Relaxed structures from a DFT study of Ti on Si's site at the 30° Shockley partial in Si (Fd-3m)

They can include metastable forms and reference structures, such as a clean host or a free molecule. Learned potentials proposed many of the starting structures, and made any amorphous part.

The defect in the perfect supercell (Si575Ti), relaxed in r2SCAN:
576
Lattice="20.0042 -18.8602 0 20.0042 18.8602 0 0 0 15.3993" pbc="T T T"
Si 20.005 -16.501 0.001
Si 22.227 -15.717 0.001
Si 15.559 -13.357 0.001
Si 22.226 -13.359 0.001
Si 17.782 -12.572 0
Si 24.448 -12.575 0.001
Si 11.113 -10.215 0
Si 17.781 -10.215 0
Si 24.447 -10.217 0.001
Si 13.336 -9.43 0
Si 20.004 -9.43 0
Si 26.67 -9.431 0.001
Si 13.336 -7.072 0
Si 20.002 -7.073 0
Si 26.647 -7.072 0.015
Si 8.892 -6.286 0
Si 15.558 -6.287 0
Si 22.224 -6.287 0
Si 28.863 -6.284 0.021
Si 8.891 -3.929 0
Si 15.559 -3.93 0
Si 22.225 -3.929 0
Si 28.89 -3.926 0
Si 35.566 -3.926 0.003
Si 4.446 -3.143 0
Si 11.114 -3.144 0
Si 17.781 -3.145 0
Si 24.448 -3.143 0.001
Si 31.105 -3.113 0.021
Si 4.446 -0.786 0
Si 11.114 -0.787 0
Si 17.782 -0.788 0
Si 24.449 -0.785 0
Si 31.108 -0.761 0.015
Si 37.789 -0.783 0.001
Si 0.002 0.001 0.001
Si 6.668 -0.001 0
Si 13.336 -0.001 0
Si 20.004 -0.001 0
Si 26.671 0.002 0.001
Si 33.341 0.003 0.001
Si 6.668 2.356 0
Si 13.337 2.356 0
Si 20.005 2.357 0
Si 26.672 2.359 0
Si 33.341 2.36 0.001
Si 8.891 3.14 0.001
Si 15.56 3.139 0
Si 22.227 3.143 0
Si 28.894 3.147 0
Si 35.564 3.146 0.001
Si 8.889 5.497 0.001
Si 15.561 5.496 0.001
Si 22.227 5.501 0
Si 28.894 5.504 0
Si 11.113 6.283 0.001
Si 17.783 6.285 0
Si 24.45 6.287 0
Si 31.117 6.288 0
Si 11.111 8.64 0.003
Si 17.784 8.642 0.001
Si 24.451 8.645 0
Si 13.346 9.396 0.015
Si 20.007 9.43 0
Si 26.673 9.432 0
Si 20.01 11.787 0.001
Si 26.674 11.789 0
Si 15.594 12.576 0.015
Si 22.231 12.574 0
Si 22.228 14.931 0
Si 17.785 15.719 0.001
Si 13.408 11.737 0.111
Si 18.893 -15.716 1.925
Si 18.892 -13.359 1.925
Si 25.561 -13.36 1.925
Si 14.447 -12.571 1.925
Si 21.114 -12.574 1.926
Si 14.447 -10.215 1.925
Si 21.113 -10.217 1.925
Si 27.782 -10.217 1.926
Si 10.002 -9.429 1.925
Si 16.67 -9.43 1.925
Si 23.335 -9.431 1.926
Si 10.003 -7.072 1.924
Si 16.669 -7.072 1.925
Si 23.324 -7.074 1.93
Si 30.004 -7.076 1.927
Si 12.225 -6.287 1.924
Si 18.891 -6.288 1.925
Si 25.542 -6.286 1.936
Si 5.558 -3.929 1.925
Si 12.225 -3.929 1.925
Si 18.892 -3.931 1.925
Si 25.557 -3.928 1.927
Si 32.231 -3.926 1.927
Si 7.78 -3.144 1.925
Si 14.447 -3.144 1.925
Si 21.114 -3.144 1.925
Si 27.78 -3.141 1.926
Si 34.453 -3.141 1.927
Si 1.114 -0.785 1.926
Si 7.78 -0.787 1.925
Si 14.448 -0.787 1.925
Si 21.115 -0.786 1.925
Si 27.781 -0.782 1.927
Si 34.452 -0.783 1.926
Si 3.336 0.001 1.925
Si 10.002 -0.002 1.925
Si 16.671 -0.002 1.925
Si 23.337 0 1.925
Si 29.999 0.018 1.936
Si 36.675 0.001 1.925
Si 3.335 2.358 1.925
Si 10.002 2.355 1.926
Si 16.672 2.355 1.925
Si 23.338 2.358 1.925
Si 30.002 2.371 1.93
Si 36.675 2.359 1.925
Si 5.557 3.143 1.925
Si 12.225 3.14 1.926
Si 18.893 3.142 1.925
Si 25.561 3.144 1.925
Si 32.229 3.147 1.926
Si 12.226 5.496 1.926
Si 18.894 5.5 1.925
Si 25.561 5.502 1.925
Si 32.229 5.503 1.925
Si 7.779 6.285 1.925
Si 14.454 6.267 1.933
Si 21.116 6.286 1.925
Si 27.783 6.289 1.925
Si 14.456 8.619 1.937
Si 21.117 8.644 1.925
Si 27.784 8.646 1.925
Si 10.001 9.428 1.927
Si 16.673 9.428 1.925
Si 23.34 9.43 1.925
Si 16.697 11.788 1.937
Si 23.341 11.788 1.925
Si 18.913 12.574 1.933
Si 25.563 12.574 1.925
Si 18.897 14.932 1.926
Si 21.119 15.718 1.926
Si 32.226 -6.284 1.951
Si 22.226 -13.36 3.85
Si 11.113 -10.215 3.85
Si 13.336 -9.429 3.85
Si 13.335 -7.072 3.85
Si 8.893 -6.286 3.849
Si 15.557 -6.287 3.849
Si 28.892 -6.287 3.85
Si 8.892 -3.929 3.85
Si 15.558 -3.93 3.85
Si 28.895 -3.929 3.849
Si 11.114 -3.144 3.85
Si 17.781 -3.145 3.849
Si 11.114 -0.787 3.85
Si 17.782 -0.789 3.849
Si 37.787 -0.785 3.85
Si 0.001 0 3.85
Si 13.337 -0.002 3.85
Si 20.004 -0.001 3.849
Si 20.005 2.357 3.849
Si 22.227 3.143 3.849
Si 22.228 5.5 3.849
Si 11.114 6.285 3.85
Si 24.45 6.287 3.849
Si 24.451 8.645 3.849
Si 13.337 9.428 3.849
Si 26.673 9.432 3.849
Si 26.675 11.789 3.849
Si 15.561 12.574 3.849
Si 17.784 15.717 3.85
Si 20.004 -16.502 3.85
Si 22.227 -15.717 3.85
Si 15.558 -13.359 3.85
Si 17.78 -12.573 3.85
Si 24.449 -12.574 3.85
Si 17.78 -10.216 3.85
Si 24.448 -10.216 3.85
Si 20.002 -9.431 3.85
Si 26.671 -9.43 3.85
Si 19.998 -7.073 3.852
Si 26.668 -7.073 3.851
Si 22.218 -6.287 3.854
Si 22.225 -3.929 3.851
Si 35.565 -3.928 3.851
Si 4.448 -3.143 3.85
Si 24.447 -3.142 3.851
Si 31.117 -3.14 3.85
Si 4.447 -0.785 3.85
Si 24.448 -0.785 3.851
Si 31.116 -0.782 3.851
Si 6.669 0 3.85
Si 26.67 0.002 3.851
Si 33.34 0.002 3.85
Si 6.669 2.357 3.85
Si 13.337 2.355 3.85
Si 26.671 2.36 3.851
Si 33.34 2.359 3.85
Si 8.891 3.142 3.85
Si 15.562 3.134 3.853
Si 35.563 3.144 3.85
Si 28.891 3.152 3.854
Si 8.891 5.5 3.85
Si 15.564 5.489 3.856
Si 28.893 5.507 3.852
Si 17.784 6.285 3.851
Si 31.117 6.289 3.85
Si 11.114 8.642 3.851
Si 17.784 8.643 3.85
Si 20.007 9.429 3.851
Si 13.336 11.788 3.864
Si 20.017 11.787 3.856
Si 22.237 12.574 3.853
Si 22.23 14.932 3.85
Si 18.893 -15.717 5.775
Si 18.892 -13.359 5.775
Si 25.561 -13.36 5.775
Si 14.447 -12.573 5.775
Si 21.115 -12.574 5.775
Si 14.446 -10.216 5.775
Si 21.114 -10.216 5.775
Si 27.783 -10.216 5.775
Si 10.002 -9.429 5.775
Si 16.669 -9.43 5.775
Si 23.337 -9.43 5.775
Si 10.003 -7.072 5.775
Si 16.666 -7.073 5.775
Si 23.335 -7.073 5.775
Si 30.004 -7.073 5.775
Si 12.225 -6.287 5.775
Si 18.886 -6.287 5.775
Si 25.558 -6.287 5.775
Si 32.227 -6.285 5.775
Si 5.559 -3.929 5.775
Si 12.225 -3.93 5.775
Si 18.891 -3.93 5.775
Si 25.56 -3.929 5.775
Si 32.228 -3.927 5.775
Si 7.781 -3.143 5.775
Si 14.447 -3.145 5.775
Si 21.113 -3.143 5.775
Si 27.783 -3.143 5.775
Si 34.452 -3.142 5.775
Si 1.112 -0.785 5.775
Si 7.781 -0.786 5.775
Si 14.448 -0.788 5.775
Si 21.114 -0.786 5.775
Si 27.783 -0.785 5.775
Si 34.452 -0.785 5.775
Si 3.335 0 5.775
Si 10.003 -0.001 5.775
Si 16.672 -0.007 5.775
Si 23.336 0.001 5.775
Si 30.005 0.003 5.775
Si 36.675 0.001 5.775
Si 16.674 2.348 5.775
Si 3.334 2.358 5.775
Si 10.003 2.357 5.775
Si 23.337 2.359 5.775
Si 30.005 2.361 5.775
Si 36.674 2.358 5.775
Si 5.557 3.143 5.775
Si 12.226 3.142 5.775
Si 18.894 3.141 5.775
Si 25.559 3.145 5.775
Si 32.228 3.145 5.775
Si 12.226 5.499 5.775
Si 18.896 5.499 5.775
Si 25.561 5.503 5.775
Si 32.228 5.502 5.775
Si 7.779 6.286 5.775
Si 14.449 6.283 5.775
Si 21.118 6.285 5.775
Si 27.781 6.293 5.775
Si 14.449 8.642 5.775
Si 21.119 8.642 5.775
Si 27.783 8.649 5.775
Si 10.001 9.43 5.775
Si 16.671 9.43 5.775
Si 23.341 9.43 5.775
Si 16.673 11.787 5.775
Si 23.349 11.787 5.775
Si 18.897 12.574 5.775
Si 25.568 12.575 5.775
Si 18.895 14.931 5.775
Si 21.117 15.717 5.775
Si 20.004 -16.502 7.7
Si 22.227 -15.717 7.7
Si 15.558 -13.359 7.7
Si 22.226 -13.36 7.7
Si 17.78 -12.573 7.699
Si 24.449 -12.574 7.7
Si 11.113 -10.215 7.7
Si 17.78 -10.216 7.7
Si 24.448 -10.216 7.699
Si 13.336 -9.429 7.7
Si 20.002 -9.431 7.699
Si 26.671 -9.43 7.699
Si 13.335 -7.072 7.7
Si 19.998 -7.073 7.698
Si 26.668 -7.073 7.699
Si 8.893 -6.286 7.7
Si 15.557 -6.287 7.7
Si 22.218 -6.287 7.696
Si 28.892 -6.287 7.7
Si 8.892 -3.929 7.7
Si 15.558 -3.93 7.7
Si 22.224 -3.929 7.699
Si 28.895 -3.929 7.701
Si 35.565 -3.928 7.699
Si 4.447 -3.143 7.699
Si 11.114 -3.144 7.7
Si 17.781 -3.145 7.7
Si 24.447 -3.142 7.698
Si 31.117 -3.14 7.7
Si 4.447 -0.785 7.699
Si 11.114 -0.787 7.699
Si 17.782 -0.789 7.701
Si 24.448 -0.785 7.699
Si 31.116 -0.782 7.699
Si 37.787 -0.785 7.7
Si 0.001 0.001 7.7
Si 6.669 0 7.699
Si 13.337 -0.002 7.7
Si 20.004 -0.001 7.7
Si 26.67 0.002 7.698
Si 33.34 0.002 7.699
Si 6.669 2.357 7.699
Si 13.337 2.355 7.699
Si 20.005 2.357 7.7
Si 26.671 2.36 7.699
Si 33.34 2.359 7.7
Si 8.891 3.143 7.7
Si 15.562 3.134 7.696
Si 22.227 3.143 7.7
Si 35.563 3.144 7.7
Si 28.892 3.152 7.696
Si 8.891 5.5 7.7
Si 15.564 5.489 7.693
Si 22.228 5.5 7.7
Si 28.893 5.507 7.698
Si 11.114 6.285 7.7
Si 17.784 6.285 7.699
Si 24.45 6.287 7.7
Si 31.117 6.289 7.7
Si 11.114 8.642 7.699
Si 17.784 8.643 7.699
Si 24.451 8.645 7.7
Si 13.337 9.428 7.7
Si 20.007 9.429 7.699
Si 26.673 9.432 7.7
Si 13.336 11.788 7.686
Si 20.017 11.787 7.693
Si 26.676 11.789 7.701
Si 15.561 12.574 7.7
Si 22.237 12.574 7.696
Si 22.23 14.931 7.699
Si 17.784 15.717 7.7
Si 18.893 -15.716 9.624
Si 18.892 -13.359 9.624
Si 25.561 -13.36 9.624
Si 14.447 -12.571 9.624
Si 21.114 -12.574 9.624
Si 14.447 -10.215 9.624
Si 21.113 -10.217 9.624
Si 27.782 -10.217 9.624
Si 10.002 -9.429 9.625
Si 16.67 -9.43 9.625
Si 23.335 -9.431 9.624
Si 10.003 -7.072 9.625
Si 16.669 -7.072 9.625
Si 23.325 -7.074 9.619
Si 30.004 -7.075 9.623
Si 12.225 -6.287 9.625
Si 18.891 -6.288 9.625
Si 25.542 -6.286 9.614
Si 32.226 -6.284 9.599
Si 5.558 -3.929 9.625
Si 12.225 -3.929 9.625
Si 18.892 -3.931 9.625
Si 25.557 -3.928 9.623
Si 32.231 -3.926 9.623
Si 7.78 -3.144 9.625
Si 14.447 -3.144 9.625
Si 21.114 -3.144 9.624
Si 27.78 -3.141 9.624
Si 34.453 -3.141 9.623
Si 1.114 -0.785 9.624
Si 7.78 -0.787 9.624
Si 14.448 -0.787 9.625
Si 21.115 -0.786 9.625
Si 27.781 -0.782 9.623
Si 34.452 -0.783 9.624
Si 3.336 0.001 9.624
Si 10.003 -0.002 9.624
Si 16.671 -0.002 9.625
Si 23.338 0 9.625
Si 29.999 0.018 9.614
Si 36.675 0.001 9.624
Si 3.335 2.358 9.624
Si 10.002 2.355 9.624
Si 16.672 2.355 9.624
Si 23.338 2.358 9.625
Si 30.002 2.371 9.619
Si 36.674 2.359 9.624
Si 5.557 3.143 9.624
Si 12.225 3.14 9.624
Si 18.894 3.142 9.625
Si 25.561 3.144 9.625
Si 32.229 3.147 9.624
Si 12.226 5.496 9.623
Si 18.894 5.5 9.624
Si 25.561 5.502 9.625
Si 32.229 5.503 9.624
Si 7.779 6.285 9.624
Si 14.454 6.267 9.617
Si 21.116 6.286 9.624
Si 27.783 6.289 9.625
Si 14.456 8.619 9.613
Si 21.117 8.644 9.624
Si 27.784 8.646 9.625
Si 10.001 9.428 9.623
Si 16.673 9.428 9.624
Si 23.34 9.43 9.624
Si 16.697 11.788 9.613
Si 23.342 11.788 9.624
Si 18.914 12.574 9.616
Si 25.563 12.574 9.625
Si 18.897 14.932 9.623
Si 21.119 15.718 9.624
Si 13.407 11.737 11.439
Si 20.005 -16.501 11.549
Si 22.227 -15.717 11.549
Si 15.559 -13.357 11.549
Si 22.226 -13.359 11.549
Si 17.782 -12.572 11.549
Si 24.448 -12.575 11.549
Si 11.114 -10.215 11.55
Si 17.781 -10.215 11.549
Si 24.448 -10.217 11.549
Si 13.336 -9.43 11.55
Si 20.004 -9.43 11.549
Si 26.67 -9.431 11.549
Si 13.336 -7.072 11.55
Si 20.002 -7.073 11.55
Si 26.647 -7.072 11.535
Si 8.892 -6.286 11.55
Si 15.558 -6.287 11.55
Si 22.224 -6.287 11.549
Si 28.862 -6.284 11.529
Si 8.891 -3.929 11.549
Si 15.559 -3.93 11.549
Si 22.226 -3.929 11.549
Si 28.89 -3.926 11.549
Si 35.566 -3.926 11.546
Si 4.446 -3.143 11.549
Si 11.114 -3.144 11.55
Si 17.781 -3.145 11.55
Si 24.448 -3.143 11.549
Si 31.105 -3.113 11.529
Si 4.446 -0.786 11.549
Si 11.114 -0.787 11.549
Si 17.782 -0.788 11.549
Si 24.449 -0.785 11.549
Si 31.108 -0.762 11.535
Si 37.789 -0.783 11.549
Si 0.003 0.001 11.549
Si 6.668 -0.001 11.549
Si 13.336 -0.001 11.55
Si 20.004 -0.001 11.549
Si 26.671 0.002 11.549
Si 33.341 0.003 11.549
Si 6.667 2.356 11.549
Si 13.337 2.356 11.55
Si 20.005 2.357 11.549
Si 26.672 2.359 11.549
Si 33.341 2.36 11.549
Si 8.891 3.14 11.549
Si 15.56 3.139 11.55
Si 22.227 3.143 11.55
Si 28.894 3.147 11.55
Si 35.564 3.146 11.549
Si 8.889 5.497 11.549
Si 15.561 5.495 11.549
Si 22.228 5.501 11.549
Si 28.894 5.504 11.55
Si 11.113 6.283 11.548
Si 17.783 6.285 11.549
Si 24.45 6.287 11.549
Si 31.117 6.288 11.55
Si 11.112 8.64 11.546
Si 17.784 8.642 11.549
Si 24.451 8.645 11.549
Si 13.346 9.396 11.534
Si 20.007 9.43 11.549
Si 26.673 9.432 11.549
Si 20.01 11.787 11.549
Si 26.674 11.789 11.549
Si 15.595 12.576 11.534
Si 22.231 12.574 11.55
Si 22.228 14.931 11.549
Si 17.785 15.719 11.548
Si 18.899 -15.71 13.475
Si 18.895 -13.354 13.474
Si 25.552 -13.37 13.474
Si 14.447 -12.573 13.474
Si 21.117 -12.571 13.474
Si 14.447 -10.215 13.474
Si 21.116 -10.214 13.474
Si 27.768 -10.241 13.474
Si 10.002 -9.429 13.474
Si 16.67 -9.43 13.474
Si 23.338 -9.429 13.474
Si 10.003 -7.072 13.474
Si 16.669 -7.073 13.474
Si 23.336 -7.072 13.475
Si 29.867 -7.123 13.475
Si 12.225 -6.287 13.474
Si 18.891 -6.287 13.474
Si 25.558 -6.286 13.474
Ti 32.225 -6.282 13.474
Si 5.558 -3.929 13.474
Si 12.225 -3.929 13.474
Si 18.892 -3.93 13.474
Si 25.558 -3.928 13.474
Si 32.23 -3.78 13.475
Si 7.78 -3.143 13.474
Si 14.447 -3.144 13.474
Si 21.115 -3.144 13.474
Si 27.78 -3.141 13.474
Si 34.477 -3.114 13.475
Si 1.111 -0.787 13.474
Si 7.78 -0.786 13.474
Si 14.448 -0.787 13.474
Si 21.115 -0.786 13.474
Si 27.782 -0.783 13.474
Si 34.47 -0.762 13.474
Si 3.333 -0.003 13.474
Si 10.003 -0.001 13.474
Si 16.671 -0.003 13.474
Si 23.338 0 13.474
Si 30.005 0.004 13.475
Si 36.688 0.017 13.474
Si 3.331 2.353 13.474
Si 10.003 2.357 13.474
Si 16.672 2.354 13.474
Si 23.338 2.358 13.474
Si 30.006 2.361 13.475
Si 36.681 2.37 13.474
Si 5.552 3.135 13.474
Si 12.225 3.143 13.474
Si 18.893 3.142 13.474
Si 25.561 3.144 13.475
Si 32.229 3.145 13.475
Si 12.225 5.5 13.474
Si 18.894 5.5 13.474
Si 25.561 5.502 13.474
Si 32.229 5.502 13.474
Si 7.768 6.268 13.474
Si 14.45 6.282 13.474
Si 21.116 6.286 13.474
Si 27.783 6.289 13.474
Si 14.453 8.639 13.474
Si 21.117 8.644 13.474
Si 27.784 8.646 13.474
Si 9.983 9.396 13.474
Si 16.674 9.427 13.474
Si 23.34 9.43 13.474
Si 16.677 11.784 13.474
Si 23.342 11.788 13.474
Si 18.898 12.572 13.474
Si 25.563 12.574 13.474
Si 18.893 14.93 13.474
Si 21.115 15.716 13.474
